Relaxed surfaces of MnNi4 (I4/m)

Miller indices refer to the conventional cell with roughly a = 5.6 Å, c = 3.6 Å. A slab's termination, or an adsorbate's site, needn't be the most stable one. Unless it was free, the lattice is the bulk crystal's, which may come from another functional.

A (121) slab (5 Mn and 20 Ni atoms, net moment 33.5 μB), relaxed in r2SCAN:
25
Lattice="4.3355 0 0 -2.153 6.2663 0 0 0 22.5129" pbc="T T F"
Mn 3.62 1.234 7.026
Ni 1.46 2.525 7.226
Ni -0.736 3.769 7.223
Ni 1.461 4.959 7.226
Ni -0.724 6.192 7.249
Ni 2.876 0.03 9.2
Ni 0.736 1.224 9.186
Ni 2.897 2.475 9.216
Mn 0.727 3.758 9.236
Ni -1.442 5.025 9.209
Ni 2.175 1.267 11.21
Mn 0 0 11.256
Ni -0.036 2.519 11.258
Ni 2.219 3.747 11.255
Ni 0.007 4.999 11.302
Ni 3.624 1.241 13.304
Mn 1.456 2.509 13.277
Ni -0.714 3.792 13.297
Ni 1.446 5.042 13.327
Ni -0.694 6.236 13.312
Ni 2.906 0.075 15.264
Ni 0.722 1.307 15.287
Ni 2.919 2.497 15.29
Ni 0.723 3.741 15.287
Mn -1.437 5.032 15.487

A (231) slab (16 Mn and 64 Ni atoms, net moment 107.3 μB), relaxed in r2SCAN:
80
Lattice="4.3355 0 0 -1.3959 18.0293 0 0 0 25.6531" pbc="T T F"
Mn 4.297 0.062 7.192
Ni 1.466 7.7 7.61
Ni 0.734 16.721 7.582
Ni 3.649 6.592 7.811
Ni 2.924 15.577 7.78
Ni 0.726 14.384 8.042
Ni 1.448 5.372 8.053
Ni 3.656 4.204 8.328
Ni 2.932 13.194 8.32
Mn 1.485 2.87 8.382
Mn 0.755 11.876 8.399
Ni 3.659 1.706 8.944
Ni 2.91 10.68 8.903
Ni 1.512 0.493 9.099
Ni 0.769 9.467 9.134
Ni 2.935 8.325 9.373
Ni 2.187 17.337 9.444
Ni 0.743 7.057 9.722
Ni 0.025 16.07 9.697
Mn 2.915 5.839 10.008
Mn 2.198 14.846 10.004
Ni 0.75 4.567 10.285
Ni 0.03 13.578 10.273
Ni 2.922 3.352 10.544
Ni 2.206 12.356 10.509
Ni 0.736 2.188 10.838
Ni 0.007 11.194 10.806
Ni 2.922 0.964 11.126
Ni 2.191 9.952 11.083
Mn 0.023 8.741 11.404
Mn -0.65 17.764 11.399
Ni 2.189 7.511 11.719
Ni 1.491 16.526 11.734
Ni 0.062 6.274 11.98
Ni -0.643 15.288 11.98
Ni 1.45 14.092 12.244
Ni 2.156 5.086 12.258
Ni 0.03 3.864 12.509
Ni -0.692 12.871 12.489
Mn 2.195 2.644 12.85
Mn 1.472 11.636 12.803
Ni -0.698 10.415 13.144
Ni 0.024 1.409 13.164
Ni 2.217 0.187 13.409
Ni 1.511 9.194 13.395
Ni 3.605 8.005 13.673
Ni 2.914 17.021 13.673
Ni 1.478 6.768 13.934
Ni 0.78 15.783 13.92
Mn 3.644 5.539 14.249
Mn 2.921 14.544 14.254
Ni 0.745 13.316 14.527
Ni 1.476 4.327 14.57
Ni 3.66 3.086 14.847
Ni 2.931 12.091 14.815
Ni 1.461 1.924 15.144
Ni 0.745 10.927 15.109
Ni 3.637 0.701 15.381
Ni 2.917 9.712 15.368
Mn 0.752 8.441 15.645
Mn 0.073 17.463 15.649
Ni 2.924 7.222 15.931
Ni 2.246 16.239 15.956
Ni 0.084 14.972 16.209
Ni 0.732 5.955 16.28
Ni 2.899 4.812 16.519
Ni 2.155 13.787 16.554
Ni 0.008 12.573 16.709
Ni 0.757 3.6 16.751
Ni 0.735 1.086 17.333
Mn 2.912 2.403 17.254
Ni 0.012 10.075 17.325
Mn 2.182 11.409 17.271
Ni 2.219 8.907 17.6
Ni 1.545 17.924 17.611
Ni 0.018 7.688 17.842
Ni -0.653 16.731 17.873
Ni 2.201 6.58 18.043
Ni 1.538 15.588 18.071
Mn -0.63 14.217 18.462

A (110) slab (3 Mn and 12 Ni atoms, net moment 20.1 μB), relaxed in r2SCAN with the first 5 atoms held:
15
Lattice="3.552 0 0 1.776 3.9551 0 0 0 25.3236" pbc="T T F"
Mn 1.776 0 11.095
Ni 3.552 1.591 11.917
Ni 1.776 3.133 12.686
Ni 1.776 0.822 13.459
Ni 3.552 2.364 14.229
Mn 3.552 0.016 7.117
Ni 1.776 1.559 8.058
Ni 3.552 3.121 8.674
Ni 3.552 0.837 9.517
Ni 1.776 2.378 10.295
Mn 1.776 3.947 15.055
Ni 1.776 1.576 15.862
Ni 3.552 3.176 16.681
Ni 3.552 0.801 17.391
Ni 1.776 2.362 18.029

A (101) slab (4 Mn and 16 Ni atoms, net moment 26.8 μB), relaxed in r2SCAN with the first 8 atoms held:
20
Lattice="4.3355 0 0 0.7275 4.274 0 0 0 25.6893" pbc="T T F"
Ni 1.429 1.918 10.723
Ni 3.63 0.832 11.346
Ni 2.131 4.032 11.929
Ni 4.332 2.945 12.552
Mn 2.153 1.817 13.137
Ni 4.309 0.69 13.722
Ni 2.903 3.877 14.344
Ni 0.676 2.803 14.928
Mn 0.023 0.056 7.121
Ni 2.894 3.131 7.847
Ni 0.727 2.105 8.352
Ni 2.825 0.961 8.866
Ni 1.436 4.198 9.535
Mn 3.602 3.031 10.153
Ni 2.855 1.739 15.559
Mn 0.696 0.583 16.105
Ni 3.618 3.718 16.781
Ni 1.449 2.642 17.382
Ni 3.58 1.55 17.865
Ni 1.437 0.475 18.362
